Relaxed structures from a DFT study of Ir(cyclo[CCH2CH2CHCHCH2CH2CH])(MeCp) adsorbed on Ir(111) precovered with 5.0 O per nm²

They can include metastable forms and reference structures, such as a clean host or a free molecule. Learned potentials proposed many of the starting structures, and made any amorphous part.

A slab (C14H18Ir151O8), relaxed in rev-vdW-DF2 with the first 100 atoms held:
191
Lattice="13.643 0 0 -6.8215 11.8152 0 0 0 30" pbc="T T F"
Ir 1.364 0.788 6
Ir 4.093 0.788 6
Ir 6.821 0.788 6
Ir 9.55 0.788 6
Ir 12.279 0.788 6
Ir 0 3.151 6
Ir 2.729 3.151 6
Ir 5.457 3.151 6
Ir 8.186 3.151 6
Ir 10.914 3.151 6
Ir -1.364 5.514 6
Ir 1.364 5.514 6
Ir 4.093 5.514 6
Ir 6.822 5.514 6
Ir 9.55 5.514 6
Ir -2.729 7.877 6
Ir 0 7.877 6
Ir 2.729 7.877 6
Ir 5.457 7.877 6
Ir 8.186 7.877 6
Ir -4.093 10.24 6
Ir -1.364 10.24 6
Ir 1.364 10.24 6
Ir 4.093 10.24 6
Ir 6.822 10.24 6
Ir 0 0 8.228
Ir 2.729 0 8.228
Ir 5.457 0 8.228
Ir 8.186 0 8.228
Ir 10.914 0 8.228
Ir -1.364 2.363 8.228
Ir 1.364 2.363 8.228
Ir 4.093 2.363 8.228
Ir 6.822 2.363 8.228
Ir 9.55 2.363 8.228
Ir -2.729 4.726 8.228
Ir 0 4.726 8.228
Ir 2.729 4.726 8.228
Ir 5.457 4.726 8.228
Ir 8.186 4.726 8.228
Ir -4.093 7.089 8.228
Ir -1.364 7.089 8.228
Ir 1.364 7.089 8.228
Ir 4.093 7.089 8.228
Ir 6.821 7.089 8.228
Ir -5.457 9.452 8.228
Ir -2.729 9.452 8.228
Ir 0 9.452 8.228
Ir 2.729 9.452 8.228
Ir 5.457 9.452 8.228
Ir 0 1.575 10.456
Ir 2.729 1.575 10.456
Ir 5.457 1.575 10.456
Ir 8.186 1.575 10.456
Ir 10.914 1.575 10.456
Ir -1.364 3.938 10.456
Ir 1.364 3.938 10.456
Ir 4.093 3.938 10.456
Ir 6.822 3.938 10.456
Ir 9.55 3.938 10.456
Ir -2.729 6.301 10.456
Ir 0 6.301 10.456
Ir 2.729 6.301 10.456
Ir 5.457 6.301 10.456
Ir 8.186 6.301 10.456
Ir -4.093 8.665 10.456
Ir -1.364 8.665 10.456
Ir 1.364 8.665 10.456
Ir 4.093 8.665 10.456
Ir 6.821 8.665 10.456
Ir -5.457 11.027 10.456
Ir -2.729 11.027 10.456
Ir 0 11.027 10.456
Ir 2.729 11.027 10.456
Ir 5.457 11.027 10.456
Ir 1.364 0.788 12.684
Ir 4.093 0.788 12.684
Ir 6.821 0.788 12.684
Ir 9.55 0.788 12.684
Ir 12.279 0.788 12.684
Ir 0 3.151 12.684
Ir 2.729 3.151 12.684
Ir 5.457 3.151 12.684
Ir 8.186 3.151 12.684
Ir 10.914 3.151 12.684
Ir -1.364 5.514 12.684
Ir 1.364 5.514 12.684
Ir 4.093 5.514 12.684
Ir 6.822 5.514 12.684
Ir 9.55 5.514 12.684
Ir -2.729 7.877 12.684
Ir 0 7.877 12.684
Ir 2.729 7.877 12.684
Ir 5.457 7.877 12.684
Ir 8.186 7.877 12.684
Ir -4.093 10.24 12.684
Ir -1.364 10.24 12.684
Ir 1.364 10.24 12.684
Ir 4.093 10.24 12.684
Ir 6.822 10.24 12.684
Ir 0.003 0.013 14.939
Ir 8.191 0.006 14.915
Ir 10.925 0.01 14.899
Ir -1.344 2.37 14.92
Ir 1.35 2.378 14.892
Ir 4.083 2.379 14.893
Ir 6.822 2.378 14.904
Ir 9.564 2.359 14.887
Ir -0.049 4.726 14.908
Ir 2.735 4.729 14.924
Ir 5.437 4.704 14.93
Ir 8.188 4.74 14.906
Ir 10.908 4.715 14.92
Ir -1.368 7.094 14.896
Ir 1.365 7.085 14.866
Ir 4.109 7.087 14.922
Ir 6.815 7.088 14.874
Ir 9.528 7.095 14.936
Ir -2.73 9.431 14.916
Ir 5.452 9.441 14.925
Ir 0.014 9.451 14.901
Ir 2.725 9.45 14.902
Ir 8.175 9.455 14.87
Ir -4.09 11.805 14.886
Ir -1.37 11.809 14.905
Ir 2.759 1.538 17.024
Ir 1.333 4.031 17.047
Ir 8.207 1.525 17.128
Ir 5.43 1.601 17.061
Ir 10.985 1.581 17.129
Ir 9.56 3.936 17.075
Ir -2.741 6.282 17.065
Ir -0.006 6.279 17.087
Ir 2.744 6.27 17.099
Ir 5.434 6.263 17.121
Ir 6.801 8.66 17.144
Ir -5.476 11.045 17.111
Ir 5.527 11.012 17.108
Ir -2.721 11.081 17.131
Ir 0.07 11.082 17.129
Ir 6.764 3.885 17.181
Ir 8.222 6.286 17.212
Ir -4.062 8.634 17.211
Ir -1.393 8.615 17.178
Ir 4.171 8.613 17.191
Ir 1.382 8.682 17.203
Ir 2.684 11.087 17.161
Ir 0.045 1.551 17.279
Ir -1.361 3.982 17.331
Ir 4.019 3.894 17.4
O 8.227 3.067 18.438
O 6.77 5.511 18.45
O -4.133 10.305 18.444
O -1.293 10.312 18.407
O 4.086 10.325 18.406
O -0.015 7.794 18.457
O 2.772 7.799 18.459
O 8.123 7.915 18.466
C 11.5 1.855 19.173
Ir 1.978 2.757 19.181
H 5.137 1.262 19.337
C -0.658 1.582 19.332
C 11.396 3.332 19.27
C 3.848 3.892 19.432
H 10.456 3.823 19.539
C -0.971 3.942 19.532
H 2.297 5.409 19.656
H 13.247 0.631 19.811
H 10.805 1.251 19.775
H 5.921 3.436 19.821
C -0.026 2.824 19.922
H -1.688 5.944 19.95
H 3.019 0.3 20.01
H 0.078 5.779 20.035
C 2.755 4.53 20.124
C -0.871 5.265 20.236
C 3.245 1.322 20.334
C 4.703 1.702 20.269
C 4.934 3.216 20.251
H 0.013 2.801 21.026
H 5.261 1.216 21.092
C 2.309 1.942 21.198
H 4.943 3.635 21.268
H -0.938 5.091 21.326
H 1.451 1.319 21.47
C 2.606 4.472 21.634
H 1.635 4.93 21.876
H 3.368 5.113 22.117
C 2.648 3.035 22.212
H 3.634 2.821 22.653
H 1.931 2.969 23.044

A slab (C14H18Ir151O8), relaxed in rev-vdW-DF2 with the first 100 atoms held:
191
Lattice="13.643 0 0 -6.8215 11.8152 0 0 0 30" pbc="T T F"
Ir 1.364 0.788 6
Ir 4.093 0.788 6
Ir 6.821 0.788 6
Ir 9.55 0.788 6
Ir 12.279 0.788 6
Ir 0 3.151 6
Ir 2.729 3.151 6
Ir 5.457 3.151 6
Ir 8.186 3.151 6
Ir 10.914 3.151 6
Ir -1.364 5.514 6
Ir 1.364 5.514 6
Ir 4.093 5.514 6
Ir 6.822 5.514 6
Ir 9.55 5.514 6
Ir -2.729 7.877 6
Ir 0 7.877 6
Ir 2.729 7.877 6
Ir 5.457 7.877 6
Ir 8.186 7.877 6
Ir -4.093 10.24 6
Ir -1.364 10.24 6
Ir 1.364 10.24 6
Ir 4.093 10.24 6
Ir 6.822 10.24 6
Ir 0 0 8.228
Ir 2.729 0 8.228
Ir 5.457 0 8.228
Ir 8.186 0 8.228
Ir 10.914 0 8.228
Ir -1.364 2.363 8.228
Ir 1.364 2.363 8.228
Ir 4.093 2.363 8.228
Ir 6.822 2.363 8.228
Ir 9.55 2.363 8.228
Ir -2.729 4.726 8.228
Ir 0 4.726 8.228
Ir 2.729 4.726 8.228
Ir 5.457 4.726 8.228
Ir 8.186 4.726 8.228
Ir -4.093 7.089 8.228
Ir -1.364 7.089 8.228
Ir 1.364 7.089 8.228
Ir 4.093 7.089 8.228
Ir 6.821 7.089 8.228
Ir -5.457 9.452 8.228
Ir -2.729 9.452 8.228
Ir 0 9.452 8.228
Ir 2.729 9.452 8.228
Ir 5.457 9.452 8.228
Ir 0 1.575 10.456
Ir 2.729 1.575 10.456
Ir 5.457 1.575 10.456
Ir 8.186 1.575 10.456
Ir 10.914 1.575 10.456
Ir -1.364 3.938 10.456
Ir 1.364 3.938 10.456
Ir 4.093 3.938 10.456
Ir 6.822 3.938 10.456
Ir 9.55 3.938 10.456
Ir -2.729 6.301 10.456
Ir 0 6.301 10.456
Ir 2.729 6.301 10.456
Ir 5.457 6.301 10.456
Ir 8.186 6.301 10.456
Ir -4.093 8.665 10.456
Ir -1.364 8.665 10.456
Ir 1.364 8.665 10.456
Ir 4.093 8.665 10.456
Ir 6.821 8.665 10.456
Ir -5.457 11.027 10.456
Ir -2.729 11.027 10.456
Ir 0 11.027 10.456
Ir 2.729 11.027 10.456
Ir 5.457 11.027 10.456
Ir 1.364 0.788 12.684
Ir 4.093 0.788 12.684
Ir 6.821 0.788 12.684
Ir 9.55 0.788 12.684
Ir 12.279 0.788 12.684
Ir 0 3.151 12.684
Ir 2.729 3.151 12.684
Ir 5.457 3.151 12.684
Ir 8.186 3.151 12.684
Ir 10.914 3.151 12.684
Ir -1.364 5.514 12.684
Ir 1.364 5.514 12.684
Ir 4.093 5.514 12.684
Ir 6.822 5.514 12.684
Ir 9.55 5.514 12.684
Ir -2.729 7.877 12.684
Ir 0 7.877 12.684
Ir 2.729 7.877 12.684
Ir 5.457 7.877 12.684
Ir 8.186 7.877 12.684
Ir -4.093 10.24 12.684
Ir -1.364 10.24 12.684
Ir 1.364 10.24 12.684
Ir 4.093 10.24 12.684
Ir 6.822 10.24 12.684
Ir 0 0.018 14.935
Ir 8.189 0.005 14.939
Ir 10.915 0.001 14.92
Ir -1.348 2.372 14.918
Ir 1.349 2.374 14.884
Ir 4.088 2.375 14.892
Ir 6.822 2.375 14.903
Ir 9.565 2.36 14.887
Ir -0.049 4.734 14.908
Ir 2.731 4.718 14.899
Ir 5.437 4.703 14.932
Ir 8.186 4.741 14.907
Ir 10.907 4.715 14.922
Ir -1.371 7.095 14.9
Ir 1.368 7.102 14.899
Ir 4.109 7.09 14.917
Ir 6.815 7.085 14.874
Ir 9.532 7.096 14.935
Ir -2.735 9.433 14.919
Ir 2.726 9.445 14.9
Ir 5.468 9.445 14.898
Ir 0.001 9.455 14.869
Ir 8.178 9.456 14.868
Ir -4.086 11.809 14.892
Ir -1.361 11.802 14.929
Ir 2.75 1.553 17.024
Ir 1.336 4.006 17.04
Ir 5.437 1.598 17.062
Ir 8.212 1.581 17.105
Ir 10.983 1.574 17.128
Ir 9.558 3.943 17.078
Ir -2.741 6.28 17.067
Ir 0.028 6.286 17.072
Ir 2.768 6.3 17.057
Ir 5.388 6.286 17.145
Ir 4.141 8.599 17.143
Ir 6.811 8.658 17.127
Ir -5.49 11.048 17.113
Ir 5.524 10.998 17.095
Ir -2.736 11.082 17.139
Ir 6.761 3.889 17.187
Ir 8.216 6.292 17.211
Ir -4.074 8.632 17.207
Ir -1.405 8.595 17.209
Ir 1.403 8.614 17.204
Ir 0.011 11.093 17.201
Ir 2.76 11.098 17.182
Ir 0.049 1.562 17.27
Ir -1.359 3.991 17.329
Ir 4.023 3.902 17.408
O 6.75 5.525 18.434
O 4.165 10.216 18.422
O -4.149 10.313 18.437
O -1.381 10.274 18.432
O 1.398 10.268 18.443
O 8.229 3.094 18.461
O 0.003 7.771 18.476
O 8.119 7.914 18.473
C 11.51 1.851 19.17
Ir 1.986 2.778 19.19
C -0.646 1.588 19.324
C 11.397 3.327 19.264
H 5.14 1.297 19.365
C 3.852 3.92 19.433
H 10.454 3.811 19.534
C -0.973 3.947 19.526
H 2.298 5.437 19.609
H 13.267 0.637 19.8
H 10.822 1.246 19.779
H 5.924 3.475 19.834
C -0.023 2.834 19.919
H -1.706 5.942 19.946
H 0.06 5.79 20.042
H 3.026 0.335 20.057
C 2.752 4.566 20.106
C -0.887 5.268 20.236
C 4.708 1.742 20.295
C 4.936 3.256 20.264
C 3.251 1.362 20.366
H 0.007 2.808 21.024
H 5.269 1.264 21.12
C 2.313 1.994 21.22
H 4.94 3.685 21.276
H -0.959 5.089 21.325
H 1.457 1.372 21.5
C 2.596 4.536 21.616
H 1.622 4.993 21.846
H 3.354 5.185 22.091
C 2.641 3.106 22.216
H 3.626 2.905 22.666
H 1.921 3.051 23.045

A slab (C14H18Ir151O8), relaxed in rev-vdW-DF2 with the first 100 atoms held:
191
Lattice="13.643 0 0 -6.8215 11.8152 0 0 0 30" pbc="T T F"
Ir 1.364 0.788 6
Ir 4.093 0.788 6
Ir 6.821 0.788 6
Ir 9.55 0.788 6
Ir 12.279 0.788 6
Ir 0 3.151 6
Ir 2.729 3.151 6
Ir 5.457 3.151 6
Ir 8.186 3.151 6
Ir 10.914 3.151 6
Ir -1.364 5.514 6
Ir 1.364 5.514 6
Ir 4.093 5.514 6
Ir 6.822 5.514 6
Ir 9.55 5.514 6
Ir -2.729 7.877 6
Ir 0 7.877 6
Ir 2.729 7.877 6
Ir 5.457 7.877 6
Ir 8.186 7.877 6
Ir -4.093 10.24 6
Ir -1.364 10.24 6
Ir 1.364 10.24 6
Ir 4.093 10.24 6
Ir 6.822 10.24 6
Ir 0 0 8.228
Ir 2.729 0 8.228
Ir 5.457 0 8.228
Ir 8.186 0 8.228
Ir 10.914 0 8.228
Ir -1.364 2.363 8.228
Ir 1.364 2.363 8.228
Ir 4.093 2.363 8.228
Ir 6.822 2.363 8.228
Ir 9.55 2.363 8.228
Ir -2.729 4.726 8.228
Ir 0 4.726 8.228
Ir 2.729 4.726 8.228
Ir 5.457 4.726 8.228
Ir 8.186 4.726 8.228
Ir -4.093 7.089 8.228
Ir -1.364 7.089 8.228
Ir 1.364 7.089 8.228
Ir 4.093 7.089 8.228
Ir 6.821 7.089 8.228
Ir -5.457 9.452 8.228
Ir -2.729 9.452 8.228
Ir 0 9.452 8.228
Ir 2.729 9.452 8.228
Ir 5.457 9.452 8.228
Ir 0 1.575 10.456
Ir 2.729 1.575 10.456
Ir 5.457 1.575 10.456
Ir 8.186 1.575 10.456
Ir 10.914 1.575 10.456
Ir -1.364 3.938 10.456
Ir 1.364 3.938 10.456
Ir 4.093 3.938 10.456
Ir 6.822 3.938 10.456
Ir 9.55 3.938 10.456
Ir -2.729 6.301 10.456
Ir 0 6.301 10.456
Ir 2.729 6.301 10.456
Ir 5.457 6.301 10.456
Ir 8.186 6.301 10.456
Ir -4.093 8.665 10.456
Ir -1.364 8.665 10.456
Ir 1.364 8.665 10.456
Ir 4.093 8.665 10.456
Ir 6.821 8.665 10.456
Ir -5.457 11.027 10.456
Ir -2.729 11.027 10.456
Ir 0 11.027 10.456
Ir 2.729 11.027 10.456
Ir 5.457 11.027 10.456
Ir 1.364 0.788 12.684
Ir 4.093 0.788 12.684
Ir 6.821 0.788 12.684
Ir 9.55 0.788 12.684
Ir 12.279 0.788 12.684
Ir 0 3.151 12.684
Ir 2.729 3.151 12.684
Ir 5.457 3.151 12.684
Ir 8.186 3.151 12.684
Ir 10.914 3.151 12.684
Ir -1.364 5.514 12.684
Ir 1.364 5.514 12.684
Ir 4.093 5.514 12.684
Ir 6.822 5.514 12.684
Ir 9.55 5.514 12.684
Ir -2.729 7.877 12.684
Ir 0 7.877 12.684
Ir 2.729 7.877 12.684
Ir 5.457 7.877 12.684
Ir 8.186 7.877 12.684
Ir -4.093 10.24 12.684
Ir -1.364 10.24 12.684
Ir 1.364 10.24 12.684
Ir 4.093 10.24 12.684
Ir 6.822 10.24 12.684
Ir -0.001 0.022 14.899
Ir 8.186 0.013 14.915
Ir 10.921 0 14.929
Ir -1.347 2.372 14.923
Ir 1.357 2.374 14.873
Ir 4.087 2.371 14.905
Ir 6.819 2.382 14.909
Ir 9.577 2.359 14.896
Ir -2.727 4.728 14.937
Ir -0.038 4.729 14.909
Ir 2.733 4.722 14.929
Ir 8.189 4.723 14.877
Ir -1.362 7.086 14.918
Ir 1.365 7.104 14.861
Ir 4.096 7.061 14.92
Ir 6.817 7.102 14.906
Ir 9.529 7.076 14.902
Ir -2.738 9.446 14.861
Ir -0.004 9.449 14.913
Ir 2.735 9.449 14.916
Ir 8.177 9.437 14.929
Ir 5.453 9.458 14.865
Ir -4.099 11.795 14.898
Ir -1.355 11.812 14.909
Ir 5.443 4.719 14.953
Ir 2.746 1.497 17.035
Ir 1.339 3.944 17.03
Ir 10.989 1.545 17.137
Ir 5.443 1.593 17.072
Ir 8.201 1.579 17.105
Ir 9.566 3.947 17.091
Ir -2.769 6.28 17.098
Ir 0.028 6.319 17.073
Ir 2.708 6.303 17.095
Ir 8.188 6.301 17.128
Ir -4.124 8.623 17.131
Ir 4.107 8.669 17.099
Ir -5.406 11.029 17.125
Ir -2.775 11.044 17.114
Ir 2.776 11.04 17.108
Ir 5.438 11.051 17.132
Ir 6.769 3.903 17.2
Ir 5.388 6.244 17.21
Ir -1.382 8.625 17.189
Ir 1.38 8.641 17.157
Ir 6.864 8.664 17.205
Ir 0.019 11.101 17.17
Ir 0.051 1.593 17.288
Ir -1.365 3.982 17.323
Ir 4.021 3.899 17.424
O -1.426 10.299 18.416
O 1.439 10.282 18.45
O 6.825 10.334 18.441
O 8.237 3.096 18.451
O 6.865 5.531 18.452
O 1.363 7.002 18.501
O -2.798 7.818 18.473
O 5.388 7.898 18.453
C 11.533 1.862 19.183
Ir 2.02 2.757 19.196
H 5.165 1.27 19.335
C -0.623 1.595 19.337
C 11.426 3.34 19.27
H 10.486 3.829 19.542
C 3.867 3.89 19.459
C -0.944 3.953 19.54
H 2.312 5.405 19.697
H -0.352 0.638 19.799
H 10.843 1.267 19.8
H 5.946 3.446 19.837
C 0.005 2.837 19.93
H 3.056 0.3 20.012
H 0.089 5.803 20.038
H -1.681 5.946 19.977
C 2.778 4.529 20.155
C -0.852 5.277 20.246
C 3.28 1.32 20.344
C 4.737 1.701 20.276
C 4.961 3.216 20.269
H 0.044 2.815 21.035
H 5.304 1.208 21.088
C 2.341 1.932 21.212
H 4.971 3.626 21.29
H -0.902 5.092 21.335
H 1.482 1.305 21.475
C 2.632 4.46 21.665
H 1.662 4.918 21.91
H 3.395 5.097 22.15
C 2.674 3.019 22.233
H 3.659 2.803 22.677
H 1.955 2.946 23.062

A slab (C14H18Ir151O8), relaxed in rev-vdW-DF2 with the first 100 atoms held:
191
Lattice="13.643 0 0 -6.8215 11.8152 0 0 0 30" pbc="T T F"
Ir 1.364 0.788 6
Ir 4.093 0.788 6
Ir 6.821 0.788 6
Ir 9.55 0.788 6
Ir 12.279 0.788 6
Ir 0 3.151 6
Ir 2.729 3.151 6
Ir 5.457 3.151 6
Ir 8.186 3.151 6
Ir 10.914 3.151 6
Ir -1.364 5.514 6
Ir 1.364 5.514 6
Ir 4.093 5.514 6
Ir 6.822 5.514 6
Ir 9.55 5.514 6
Ir -2.729 7.877 6
Ir 0 7.877 6
Ir 2.729 7.877 6
Ir 5.457 7.877 6
Ir 8.186 7.877 6
Ir -4.093 10.24 6
Ir -1.364 10.24 6
Ir 1.364 10.24 6
Ir 4.093 10.24 6
Ir 6.822 10.24 6
Ir 0 0 8.228
Ir 2.729 0 8.228
Ir 5.457 0 8.228
Ir 8.186 0 8.228
Ir 10.914 0 8.228
Ir -1.364 2.363 8.228
Ir 1.364 2.363 8.228
Ir 4.093 2.363 8.228
Ir 6.822 2.363 8.228
Ir 9.55 2.363 8.228
Ir -2.729 4.726 8.228
Ir 0 4.726 8.228
Ir 2.729 4.726 8.228
Ir 5.457 4.726 8.228
Ir 8.186 4.726 8.228
Ir -4.093 7.089 8.228
Ir -1.364 7.089 8.228
Ir 1.364 7.089 8.228
Ir 4.093 7.089 8.228
Ir 6.821 7.089 8.228
Ir -5.457 9.452 8.228
Ir -2.729 9.452 8.228
Ir 0 9.452 8.228
Ir 2.729 9.452 8.228
Ir 5.457 9.452 8.228
Ir 0 1.575 10.456
Ir 2.729 1.575 10.456
Ir 5.457 1.575 10.456
Ir 8.186 1.575 10.456
Ir 10.914 1.575 10.456
Ir -1.364 3.938 10.456
Ir 1.364 3.938 10.456
Ir 4.093 3.938 10.456
Ir 6.822 3.938 10.456
Ir 9.55 3.938 10.456
Ir -2.729 6.301 10.456
Ir 0 6.301 10.456
Ir 2.729 6.301 10.456
Ir 5.457 6.301 10.456
Ir 8.186 6.301 10.456
Ir -4.093 8.665 10.456
Ir -1.364 8.665 10.456
Ir 1.364 8.665 10.456
Ir 4.093 8.665 10.456
Ir 6.821 8.665 10.456
Ir -5.457 11.027 10.456
Ir -2.729 11.027 10.456
Ir 0 11.027 10.456
Ir 2.729 11.027 10.456
Ir 5.457 11.027 10.456
Ir 1.364 0.788 12.684
Ir 4.093 0.788 12.684
Ir 6.821 0.788 12.684
Ir 9.55 0.788 12.684
Ir 12.279 0.788 12.684
Ir 0 3.151 12.684
Ir 2.729 3.151 12.684
Ir 5.457 3.151 12.684
Ir 8.186 3.151 12.684
Ir 10.914 3.151 12.684
Ir -1.364 5.514 12.684
Ir 1.364 5.514 12.684
Ir 4.093 5.514 12.684
Ir 6.822 5.514 12.684
Ir 9.55 5.514 12.684
Ir -2.729 7.877 12.684
Ir 0 7.877 12.684
Ir 2.729 7.877 12.684
Ir 5.457 7.877 12.684
Ir 8.186 7.877 12.684
Ir -4.093 10.24 12.684
Ir -1.364 10.24 12.684
Ir 1.364 10.24 12.684
Ir 4.093 10.24 12.684
Ir 6.822 10.24 12.684
Ir 0.005 0.012 14.938
Ir 8.191 0.003 14.91
Ir 10.929 0.011 14.896
Ir -1.346 2.369 14.918
Ir 1.347 2.373 14.888
Ir 4.085 2.379 14.894
Ir 6.82 2.38 14.906
Ir 9.563 2.359 14.885
Ir -0.048 4.727 14.908
Ir 2.73 4.715 14.898
Ir 8.189 4.74 14.909
Ir 10.907 4.715 14.92
Ir -1.369 7.095 14.895
Ir 1.366 7.088 14.872
Ir 4.109 7.09 14.93
Ir 6.817 7.087 14.875
Ir 9.533 7.094 14.933
Ir -2.737 9.432 14.919
Ir 2.738 9.441 14.924
Ir 8.169 9.449 14.899
Ir 0.004 9.456 14.869
Ir 5.467 9.452 14.906
Ir -4.093 11.808 14.89
Ir -1.372 11.807 14.902
Ir 5.437 4.72 14.957
Ir 2.751 1.546 17.027
Ir 1.33 4.003 17.043
Ir 8.211 1.512 17.125
Ir 5.429 1.595 17.056
Ir 10.976 1.582 17.128
Ir 9.56 3.931 17.074
Ir -2.726 6.284 17.064
Ir 0.019 6.291 17.08
Ir 2.727 6.269 17.057
Ir 1.379 8.636 17.121
Ir -5.491 11.044 17.117
Ir 5.508 11.042 17.122
Ir -2.722 11.084 17.134
Ir 0.054 11.079 17.123
Ir 2.674 11.054 17.13
Ir 6.768 3.873 17.17
Ir 5.388 6.244 17.225
Ir 8.236 6.281 17.21
Ir -4.058 8.634 17.191
Ir -1.383 8.609 17.202
Ir 4.015 8.647 17.183
Ir 6.808 8.688 17.209
Ir 0.044 1.552 17.287
Ir -1.363 3.983 17.324
Ir 4.018 3.899 17.414
O 8.223 3.053 18.431
O 6.823 5.462 18.443
O -4.134 10.31 18.436
O -1.292 10.304 18.411
O 4.069 10.337 18.417
O 0.063 7.831 18.462
O 5.386 7.87 18.462
O 8.216 7.874 18.483
C 11.493 1.865 19.172
Ir 1.972 2.771 19.191
C -0.666 1.593 19.336
C 11.387 3.341 19.265
H 5.126 1.28 19.362
C 3.841 3.906 19.437
H 10.448 3.833 19.533
C -0.98 3.953 19.525
H 2.293 5.429 19.612
H 13.239 0.643 19.817
H 10.796 1.261 19.773
H 5.914 3.458 19.834
C -0.035 2.838 19.923
H -1.705 5.954 19.933
H 0.061 5.798 20.013
H 3.007 0.325 20.051
C 2.744 4.557 20.109
C -0.884 5.281 20.222
C 4.695 1.726 20.292
C 4.926 3.24 20.264
C 3.235 1.351 20.362
H -0.003 2.818 21.028
H 5.253 1.245 21.118
C 2.3 1.983 21.22
H 4.932 3.667 21.278
H -0.946 5.114 21.314
H 1.443 1.363 21.499
C 2.588 4.525 21.619
H 1.615 4.983 21.85
H 3.347 5.173 22.096
C 2.631 3.094 22.217
H 3.615 2.891 22.667
H 1.91 3.039 23.046
